Relaxed structures: Ti2Si

In Ti2Si, a fraction x of the Ti atoms was replaced by Nb. Every composition used one cell of 6 atoms with 4 of these sites, and the atoms and the lattice relaxed.

Ti2Si (I4/mcm), relaxed in r2SCAN (VASP):
{"group": "I4/mcm", "cell": {"a": 6.138, "c": 4.92}, "sites": [["Si", "4a", 0, 0, 0.25], ["Ti", "8h", 0.1537, 0.3463, 0.5]]}

Ti2Si (I4/mcm), relaxed in PBEsol (VASP):
{"group": "I4/mcm", "cell": {"a": 6.082, "c": 4.903}, "sites": [["Si", "4a", 0, 0, 0.25], ["Ti", "8h", 0.1533, 0.3467, 0.5]]}

Ti2Si (I4/mcm), relaxed in mBEEF (VASP):
{"group": "I4/mcm", "cell": {"a": 6.118, "c": 4.895}, "sites": [["Si", "4a", 0, 0, 0.25], ["Ti", "8h", 0.1539, 0.3461, 0.5]]}

Ti3NbSi2 (Fmm2), relaxed in PBEsol (VASP):
{"group": "Fmm2", "cell": {"a": 4.957, "b": 8.6, "c": 8.61}, "sites": [["Nb", "4a", 0, 0, 0.3469], ["Si", "8b", 0.25, 0.25, 0.2489], ["Ti", "4a", 0, 0, 0.6557], ["Ti", "8c", 0, 0.157, 0.9998]]}

Ti3NbSi2 (Fmm2), relaxed in mBEEF (VASP):
{"group": "Fmm2", "cell": {"a": 4.96, "b": 8.622, "c": 8.658}, "sites": [["Nb", "4a", 0, 0, 0.346], ["Si", "8b", 0.25, 0.25, 0.249], ["Ti", "4a", 0, 0, 0.6562], ["Ti", "8c", 0, 0.1579, 0.9998]]}

TiNbSi (Ima2), relaxed in PBEsol (VASP):
{"group": "Ima2", "cell": {"a": 4.999, "b": 6.104, "c": 6.091}, "sites": [["Nb", "4b", 0.25, 0.6566, 0.4067], ["Si", "4a", 0, 0, 0.2522], ["Ti", "4b", 0.25, 0.1596, 0.5911]]}

TiNbSi (Ima2), relaxed in mBEEF (VASP):
{"group": "Ima2", "cell": {"a": 5.007, "b": 6.116, "c": 6.105}, "sites": [["Nb", "4b", 0.25, 0.6578, 0.4078], ["Si", "4a", 0, 0, 0.2517], ["Ti", "4b", 0.25, 0.1599, 0.5905]]}

TiNb3Si2 (Fmm2), relaxed in PBEsol (VASP):
{"group": "Fmm2", "cell": {"a": 5.043, "b": 8.671, "c": 8.634}, "sites": [["Nb", "4a", 0, 0, 0.839], ["Nb", "8c", 0, 0.1592, 0.5], ["Si", "8b", 0.25, 0.25, 0.2492], ["Ti", "4a", 0, 0, 0.1627]]}

TiNb3Si2 (Fmm2), relaxed in mBEEF (VASP):
{"group": "Fmm2", "cell": {"a": 5.049, "b": 8.684, "c": 8.641}, "sites": [["Nb", "4a", 0, 0, 0.8374], ["Nb", "8c", 0, 0.16, 0.5003], ["Si", "8b", 0.25, 0.25, 0.2496], ["Ti", "4a", 0, 0, 0.1629]]}

Nb2Si (I4/mcm), relaxed in r2SCAN (VASP):
{"group": "I4/mcm", "cell": {"a": 6.181, "c": 5.11}, "sites": [["Nb", "8h", 0.1636, 0.3364, 0], ["Si", "4a", 0, 0, 0.25]]}

Nb2Si (I4/mcm), relaxed in PBEsol (VASP):
{"group": "I4/mcm", "cell": {"a": 6.128, "c": 5.101}, "sites": [["Nb", "8h", 0.1627, 0.3373, 0], ["Si", "4a", 0, 0, 0.25]]}

Nb2Si (I4/mcm), relaxed in mBEEF (VASP):
{"group": "I4/mcm", "cell": {"a": 6.121, "c": 5.121}, "sites": [["Nb", "8h", 0.164, 0.336, 0], ["Si", "4a", 0, 0, 0.25]]}
